Relaxed structures from a DFT study of C on Ga's site at the Ga core of the 30° Shockley partial in GaAs (F-43m)

They can include metastable forms and reference structures, such as a clean host or a free molecule. Learned potentials proposed many of the starting structures, and made any amorphous part.

The defect in the perfect supercell (As288CGa287, charge +1), relaxed in r2SCAN:
576
Lattice="20.8284 -19.6372 0 20.8284 19.6372 0 0 0 16.0337" pbc="T T T"
As 20.83 -17.183 0
Ga 23.146 -16.363 -0.001
As 16.2 -13.921 -0.001
As 23.15 -13.907 -0.001
Ga 18.514 -13.097 0
Ga 25.465 -13.087 -0.002
As 11.571 -10.645 0.001
As 18.517 -10.642 0
Ga 13.886 -9.825 0
Ga 20.831 -9.82 0
As 13.886 -7.37 0.001
As 20.837 -7.365 0
Ga 9.255 -6.552 0.001
Ga 16.201 -6.549 0.001
Ga 23.153 -6.546 -0.001
As 9.255 -4.097 0.001
As 16.199 -4.094 0.001
As 23.142 -4.091 0.001
As 30.074 -4.085 0.004
As 37.036 -4.083 0.009
Ga 4.63 -3.276 0.001
Ga 11.57 -3.279 0.001
Ga 18.511 -3.272 0.001
Ga 25.453 -3.27 0.001
As 4.628 -0.821 0.001
As 11.569 -0.823 0.001
As 18.509 -0.816 0.002
As 25.453 -0.818 0.001
As 39.341 -0.819 0.001
Ga 0.003 0.002 -0.001
Ga 6.943 -0.003 0
Ga 13.883 -0.005 0.001
Ga 20.824 0.001 0.002
Ga 27.765 -0.001 0.001
As 6.942 2.454 0.001
As 13.883 2.452 0.002
As 20.824 2.456 0.002
As 27.769 2.451 0.001
Ga 9.255 3.269 -0.001
Ga 16.195 3.274 0.004
Ga 23.138 3.273 0.002
Ga 30.087 3.258 -0.001
Ga 37.026 3.26 -0.001
As 9.255 5.727 0.002
As 16.195 5.732 0.003
As 23.138 5.727 0.002
As 30.087 5.714 0
Ga 11.568 6.528 0.001
Ga 18.512 6.545 0.001
Ga 25.454 6.543 0.002
Ga 32.4 6.537 0
As 11.564 8.988 0.01
As 18.51 9.001 0.003
As 25.453 8.997 0.002
Ga 20.826 9.817 0.001
Ga 27.77 9.811 0.001
As 20.82 12.271 0.003
As 27.767 12.267 0.002
Ga 23.139 13.09 0.003
As 23.142 15.544 0.002
Ga 18.529 16.37 0.001
Ga 33.519 -6.521 1.934
Ga 19.674 -16.364 2.005
As 19.676 -13.91 2.004
As 26.613 -13.912 2.005
Ga 15.044 -13.099 2.003
Ga 21.991 -13.091 2.003
As 15.045 -10.644 2.004
As 21.995 -10.635 2.002
As 28.926 -10.64 2.006
Ga 17.359 -9.823 2.004
Ga 24.31 -9.817 2.001
As 10.412 -7.371 2.006
As 17.361 -7.367 2.004
As 24.333 -7.362 1.992
As 31.236 -7.372 2.017
Ga 12.728 -6.551 2.006
Ga 19.676 -6.546 2.004
Ga 26.657 -6.545 1.984
As 5.784 -4.096 2.006
As 12.727 -4.096 2.005
As 19.67 -4.09 2.006
As 26.614 -4.093 2.002
As 33.56 -4.085 2.017
Ga 8.099 -3.278 2.005
Ga 15.041 -3.276 2.005
Ga 21.983 -3.272 2.005
Ga 28.919 -3.269 2.016
Ga 35.875 -3.267 2.013
As 1.154 -0.821 2.004
As 8.098 -0.822 2.005
As 15.04 -0.82 2.006
As 21.982 -0.817 2.006
As 28.928 -0.821 2.002
As 35.873 -0.818 2.006
Ga 3.47 -0.003 2.004
Ga 10.413 -0.003 2.004
Ga 17.352 0.002 2.007
Ga 24.295 0.001 2.006
Ga 31.254 -0.045 1.985
Ga 38.188 0.001 2.007
As 31.251 2.419 1.992
As 3.47 2.452 2.004
As 10.412 2.454 2.004
As 17.352 2.46 2.008
As 24.296 2.455 2.006
As 38.187 2.453 2.004
Ga 5.785 3.269 2.005
Ga 12.726 3.27 2.005
Ga 19.667 3.275 2.007
Ga 26.61 3.271 2.005
Ga 33.558 3.259 2.001
As 12.724 5.729 2.006
As 19.665 5.731 2.007
As 26.611 5.724 2.006
As 33.558 5.715 2.002
Ga 8.098 6.541 2.007
Ga 21.981 6.545 2.007
Ga 28.928 6.536 2.005
Ga 15.021 6.585 1.982
As 21.978 9.001 2.007
As 28.927 8.992 2.006
As 15.008 9.065 1.963
Ga 10.407 9.81 2.013
Ga 17.338 9.829 1.994
Ga 24.295 9.816 2.006
Ga 31.242 9.811 2.005
As 17.282 12.281 1.963
As 24.291 12.27 2.008
Ga 19.625 13.094 1.982
Ga 26.61 13.085 2.007
As 19.666 15.546 2.006
Ga 21.985 16.362 2.005
As 20.829 -17.184 4.009
Ga 23.144 -16.366 4.009
As 16.203 -13.912 4.008
As 23.144 -13.911 4.009
Ga 18.518 -13.092 4.008
Ga 25.457 -13.094 4.009
As 11.573 -10.646 4.008
As 18.52 -10.638 4.008
As 25.458 -10.639 4.008
Ga 13.888 -9.825 4.008
Ga 20.835 -9.819 4.006
Ga 27.77 -9.822 4.011
As 13.889 -7.369 4.009
As 20.843 -7.364 4.004
As 27.774 -7.367 4.01
Ga 9.253 -6.553 4.011
Ga 16.205 -6.549 4.01
Ga 23.161 -6.546 4
Ga 30.078 -6.541 4.021
As 9.255 -4.097 4.01
As 16.2 -4.093 4.01
As 23.143 -4.092 4.007
As 30.082 -4.091 4.012
As 37.027 -4.091 4.011
Ga 4.626 -3.278 4.009
Ga 11.57 -3.278 4.009
Ga 18.512 -3.27 4.011
Ga 25.454 -3.274 4.009
Ga 32.392 -3.271 4.021
As 4.625 -0.823 4.008
As 11.569 -0.821 4.009
As 18.51 -0.813 4.013
As 25.457 -0.82 4.008
As 32.403 -0.823 4.01
As 39.343 -0.818 4.01
Ga 0.002 0 4.009
Ga 6.94 -0.006 4.009
Ga 13.883 -0.001 4.009
Ga 20.825 0.002 4.011
Ga 27.77 0 4.009
Ga 34.716 0 4.011
As 6.94 2.45 4.009
As 13.881 2.456 4.01
As 20.823 2.458 4.012
As 27.771 2.451 4.008
As 34.716 2.451 4.008
Ga 9.254 3.267 4.009
Ga 16.188 3.294 4.003
Ga 23.138 3.274 4.011
Ga 30.091 3.252 4
Ga 37.031 3.272 4.009
As 9.253 5.723 4.01
As 23.136 5.729 4.012
As 30.09 5.71 4.004
As 16.18 5.759 3.996
Ga 11.564 6.541 4.011
Ga 25.453 6.543 4.011
Ga 32.402 6.536 4.007
Ga 18.501 6.555 4.006
As 11.568 8.998 4.012
As 18.494 9.012 4.003
As 25.45 8.998 4.012
Ga 13.874 9.831 4.002
Ga 20.812 9.823 4.005
Ga 27.769 9.809 4.011
As 13.868 12.282 3.961
As 20.789 12.276 3.996
As 27.764 12.265 4.013
Ga 16.182 13.094 4.002
Ga 23.117 13.089 4.003
As 23.137 15.543 4.009
Ga 18.514 16.368 4.011
Ga 19.674 -16.364 6.013
As 19.673 -13.911 6.013
As 26.612 -13.914 6.013
Ga 15.046 -13.094 6.013
Ga 21.987 -13.092 6.013
As 15.047 -10.64 6.013
As 21.988 -10.638 6.013
As 28.925 -10.642 6.013
Ga 17.363 -9.82 6.013
Ga 24.301 -9.821 6.013
As 10.414 -7.372 6.013
As 17.368 -7.366 6.013
As 24.304 -7.366 6.013
As 31.242 -7.369 6.014
Ga 12.729 -6.551 6.013
Ga 19.686 -6.546 6.013
Ga 26.612 -6.545 6.013
Ga 33.548 -6.542 6.014
As 5.78 -4.098 6.013
As 12.728 -4.095 6.013
As 19.672 -4.091 6.013
As 26.612 -4.092 6.014
As 33.56 -4.093 6.014
Ga 8.097 -3.28 6.013
Ga 15.042 -3.275 6.013
Ga 21.986 -3.274 6.013
Ga 28.921 -3.27 6.013
Ga 35.872 -3.267 6.013
As 1.156 -0.82 6.013
As 8.096 -0.824 6.013
As 15.04 -0.817 6.013
As 21.985 -0.819 6.014
As 28.927 -0.819 6.014
As 35.873 -0.817 6.013
Ga 3.471 -0.004 6.013
Ga 10.411 -0.006 6.013
Ga 17.349 0.014 6.014
Ga 24.299 -0.002 6.014
Ga 31.24 -0.001 6.014
Ga 38.188 0.003 6.013
As 31.246 2.448 6.013
As 3.47 2.451 6.013
As 10.41 2.451 6.013
As 17.343 2.477 6.014
As 24.299 2.453 6.014
As 38.187 2.455 6.013
Ga 5.784 3.268 6.013
Ga 12.723 3.271 6.013
Ga 19.662 3.282 6.014
Ga 26.614 3.27 6.014
Ga 33.56 3.269 6.013
As 12.723 5.728 6.014
As 19.656 5.739 6.014
As 26.613 5.723 6.014
As 33.56 5.723 6.013
Ga 8.095 6.539 6.013
Ga 28.933 6.528 6.013
Ga 15.031 6.559 6.014
Ga 21.974 6.55 6.014
As 15.028 9.017 6.014
As 21.967 9.006 6.014
As 28.929 8.986 6.013
Ga 10.406 9.813 6.014
Ga 17.344 9.824 6.014
Ga 24.287 9.818 6.014
Ga 31.243 9.809 6.013
As 17.333 12.277 6.014
As 24.272 12.272 6.014
Ga 19.652 13.092 6.014
Ga 26.597 13.085 6.013
As 19.666 15.546 6.013
Ga 21.983 16.364 6.013
As 20.829 -17.184 8.018
Ga 23.144 -16.366 8.018
As 16.203 -13.912 8.018
As 23.144 -13.911 8.018
Ga 18.518 -13.092 8.018
Ga 25.457 -13.094 8.018
As 11.573 -10.646 8.018
As 18.52 -10.638 8.019
As 25.458 -10.639 8.018
Ga 13.888 -9.825 8.018
Ga 20.835 -9.819 8.02
Ga 27.77 -9.823 8.016
As 13.889 -7.369 8.017
As 20.843 -7.364 8.023
As 27.774 -7.367 8.017
Ga 9.253 -6.553 8.015
Ga 16.205 -6.549 8.017
Ga 23.161 -6.546 8.027
Ga 30.078 -6.541 8.006
As 9.255 -4.097 8.017
As 16.2 -4.093 8.017
As 23.143 -4.092 8.02
As 30.082 -4.091 8.015
As 37.027 -4.091 8.016
Ga 4.625 -3.278 8.018
Ga 11.57 -3.278 8.017
Ga 18.512 -3.27 8.016
Ga 25.454 -3.274 8.018
Ga 32.391 -3.271 8.007
As 4.625 -0.823 8.018
As 11.569 -0.821 8.018
As 18.51 -0.813 8.014
As 25.457 -0.82 8.02
As 32.403 -0.823 8.018
As 39.343 -0.818 8.017
Ga 0.002 0 8.018
Ga 6.941 -0.006 8.018
Ga 13.883 -0.001 8.018
Ga 20.824 0.002 8.016
Ga 27.77 0 8.018
Ga 34.716 0 8.016
As 6.94 2.45 8.018
As 13.881 2.456 8.018
As 20.823 2.458 8.015
As 27.771 2.451 8.02
As 34.716 2.451 8.018
Ga 9.254 3.267 8.018
Ga 16.188 3.294 8.024
Ga 23.138 3.274 8.016
Ga 30.091 3.252 8.027
Ga 37.031 3.272 8.018
As 9.253 5.723 8.017
As 23.136 5.729 8.015
As 30.09 5.71 8.023
As 16.18 5.759 8.032
Ga 11.564 6.541 8.017
Ga 25.453 6.543 8.017
Ga 32.402 6.536 8.02
Ga 18.501 6.555 8.022
As 11.568 8.998 8.016
As 18.494 9.012 8.025
As 25.45 8.998 8.015
Ga 13.874 9.831 8.027
Ga 20.812 9.823 8.022
Ga 27.769 9.809 8.016
As 20.789 12.276 8.032
As 27.764 12.265 8.014
Ga 16.182 13.094 8.026
Ga 23.117 13.089 8.024
As 23.136 15.543 8.018
Ga 18.514 16.368 8.017
As 13.868 12.283 8.068
Ga 19.674 -16.364 10.022
As 19.676 -13.91 10.023
As 26.613 -13.912 10.022
Ga 15.044 -13.1 10.023
Ga 21.991 -13.091 10.023
As 15.045 -10.644 10.023
As 21.995 -10.635 10.024
As 28.926 -10.64 10.021
Ga 17.359 -9.823 10.023
Ga 24.31 -9.816 10.026
As 10.412 -7.371 10.02
As 17.361 -7.367 10.022
As 24.333 -7.362 10.035
As 31.235 -7.372 10.01
Ga 12.728 -6.551 10.021
Ga 19.676 -6.546 10.023
Ga 26.657 -6.544 10.042
As 5.784 -4.096 10.021
As 12.727 -4.096 10.021
As 19.67 -4.09 10.021
As 26.614 -4.093 10.025
As 33.56 -4.085 10.01
Ga 8.099 -3.278 10.021
Ga 15.041 -3.276 10.021
Ga 21.983 -3.272 10.022
Ga 28.918 -3.268 10.011
Ga 35.876 -3.266 10.014
As 1.154 -0.821 10.023
As 8.098 -0.822 10.022
As 15.04 -0.82 10.021
As 21.982 -0.817 10.021
As 28.928 -0.821 10.025
As 35.873 -0.818 10.021
Ga 3.47 -0.003 10.022
Ga 10.412 -0.003 10.022
Ga 17.352 0.002 10.02
Ga 24.295 0.001 10.021
Ga 31.254 -0.045 10.042
Ga 38.188 0.001 10.02
As 31.251 2.419 10.035
As 3.47 2.452 10.022
As 10.412 2.454 10.023
As 17.351 2.46 10.019
As 24.296 2.455 10.021
As 38.187 2.453 10.022
Ga 5.785 3.269 10.022
Ga 12.726 3.27 10.022
Ga 19.667 3.275 10.021
Ga 26.61 3.271 10.022
Ga 33.558 3.259 10.026
As 12.724 5.729 10.021
As 19.665 5.731 10.02
As 26.611 5.724 10.021
As 33.558 5.715 10.024
Ga 8.098 6.541 10.02
Ga 21.981 6.545 10.021
Ga 28.928 6.536 10.022
Ga 15.021 6.586 10.046
As 21.978 9 10.02
As 28.927 8.991 10.021
Ga 10.407 9.81 10.015
Ga 17.338 9.829 10.034
Ga 24.295 9.816 10.021
Ga 31.242 9.811 10.021
As 24.291 12.27 10.02
Ga 19.624 13.094 10.045
Ga 26.61 13.085 10.02
As 19.666 15.545 10.021
Ga 21.985 16.362 10.022
Ga 33.518 -6.52 10.094
As 15.008 9.066 10.065
As 17.281 12.281 10.065
As 20.83 -17.183 12.027
Ga 23.146 -16.362 12.027
As 16.2 -13.921 12.028
As 23.15 -13.907 12.027
Ga 18.515 -13.097 12.027
Ga 25.465 -13.087 12.028
As 11.571 -10.645 12.026
As 18.517 -10.642 12.027
As 25.473 -10.631 12.03
Ga 13.886 -9.825 12.026
Ga 20.832 -9.82 12.027
Ga 27.789 -9.811 12.031
As 13.886 -7.37 12.025
As 20.837 -7.365 12.027
Ga 9.255 -6.552 12.025
Ga 16.201 -6.549 12.026
Ga 23.153 -6.546 12.028
Ga 30.178 -6.52 12.037
As 9.255 -4.097 12.026
As 16.199 -4.094 12.026
As 23.142 -4.091 12.027
As 30.073 -4.085 12.024
As 37.036 -4.083 12.018
Ga 32.404 -3.372 12.037
Ga 4.63 -3.276 12.026
Ga 11.57 -3.279 12.025
Ga 18.511 -3.272 12.026
Ga 25.452 -3.27 12.027
As 4.628 -0.821 12.026
As 11.569 -0.823 12.025
As 18.509 -0.816 12.025
As 25.453 -0.818 12.026
As 39.341 -0.819 12.026
Ga 0.002 0.002 12.028
Ga 6.943 -0.003 12.027
Ga 13.883 -0.005 12.025
Ga 20.824 0.001 12.025
Ga 27.765 -0.001 12.027
Ga 34.712 -0.022 12.031
As 34.713 2.433 12.03
As 6.942 2.454 12.026
As 13.883 2.452 12.025
As 20.824 2.456 12.025
As 27.769 2.451 12.027
Ga 9.255 3.269 12.027
Ga 16.195 3.274 12.024
Ga 23.138 3.273 12.026
Ga 30.087 3.258 12.028
Ga 37.026 3.26 12.028
As 9.255 5.727 12.025
As 16.195 5.733 12.024
As 23.138 5.727 12.025
As 30.087 5.714 12.027
Ga 11.568 6.528 12.026
Ga 18.512 6.545 12.027
Ga 25.454 6.543 12.026
Ga 32.4 6.537 12.026
As 11.564 8.988 12.018
As 18.51 9.001 12.024
As 25.453 8.997 12.025
Ga 20.826 9.817 12.027
Ga 27.77 9.811 12.026
As 20.82 12.271 12.024
As 27.767 12.267 12.025
Ga 23.139 13.09 12.024
As 23.142 15.544 12.025
Ga 18.529 16.37 12.026
As 27.847 -7.359 12.059
As 32.419 -0.895 12.059
Ga 13.838 9.863 12.101
Ga 16.14 13.118 12.101
As 13.723 12.386 12.3
Ga 19.662 -16.381 14.03
As 19.669 -13.923 14.03
As 26.638 -13.886 14.03
Ga 15.043 -13.099 14.03
Ga 21.985 -13.097 14.03
As 15.044 -10.644 14.03
As 21.99 -10.64 14.03
As 28.984 -10.578 14.03
Ga 17.358 -9.822 14.03
Ga 24.305 -9.82 14.03
As 10.412 -7.371 14.03
As 17.361 -7.367 14.03
As 24.318 -7.365 14.03
As 31.563 -7.252 14.03
Ga 12.728 -6.551 14.03
Ga 19.676 -6.546 14.03
Ga 26.634 -6.545 14.03
C 33.554 -6.546 14.031
As 33.556 -4.434 14.03
As 5.784 -4.096 14.03
As 12.727 -4.096 14.03
As 19.669 -4.091 14.03
As 26.611 -4.092 14.031
Ga 35.858 -3.371 14.031
Ga 8.099 -3.279 14.03
Ga 15.041 -3.276 14.03
Ga 21.983 -3.272 14.03
Ga 28.917 -3.268 14.031
As 35.833 -0.893 14.031
As 1.162 -0.815 14.03
As 8.098 -0.823 14.03
As 15.04 -0.821 14.03
As 21.981 -0.817 14.031
As 28.925 -0.819 14.031
Ga 3.478 0.005 14.03
Ga 10.413 -0.006 14.03
Ga 17.352 0.002 14.03
Ga 24.294 0.001 14.031
Ga 31.246 -0.024 14.031
Ga 38.162 -0.042 14.03
As 31.247 2.432 14.03
As 38.172 2.422 14.03
As 3.481 2.463 14.03
As 10.412 2.45 14.03
As 17.351 2.46 14.031
As 24.296 2.455 14.031
Ga 5.798 3.287 14.03
Ga 12.726 3.263 14.03
Ga 19.667 3.272 14.031
Ga 26.61 3.271 14.031
Ga 33.557 3.262 14.03
As 12.726 5.721 14.031
As 19.668 5.728 14.031
As 26.611 5.724 14.031
As 33.557 5.716 14.03
Ga 15.039 6.531 14.031
Ga 21.983 6.544 14.031
Ga 28.928 6.536 14.03
Ga 8.13 6.58 14.03
As 15.049 8.991 14.031
As 21.982 8.999 14.031
As 28.927 8.991 14.03
Ga 17.363 9.813 14.031
Ga 24.298 9.816 14.03
Ga 31.242 9.811 14.03
Ga 10.5 9.861 14.031
As 17.367 12.268 14.031
As 24.292 12.271 14.03
Ga 19.684 13.097 14.031
Ga 26.61 13.086 14.03
As 19.676 15.549 14.03
Ga 21.993 16.368 14.03
As 13.723 12.386 15.76
As 25.473 -10.631 16.03
Ga 27.788 -9.811 16.03
As 27.847 -7.359 16.002
Ga 30.179 -6.521 16.022
Ga 32.406 -3.373 16.023
As 32.419 -0.895 16.002
Ga 34.712 -0.022 16.03
As 34.713 2.433 16.03
Ga 13.838 9.863 15.961
Ga 16.141 13.118 15.961
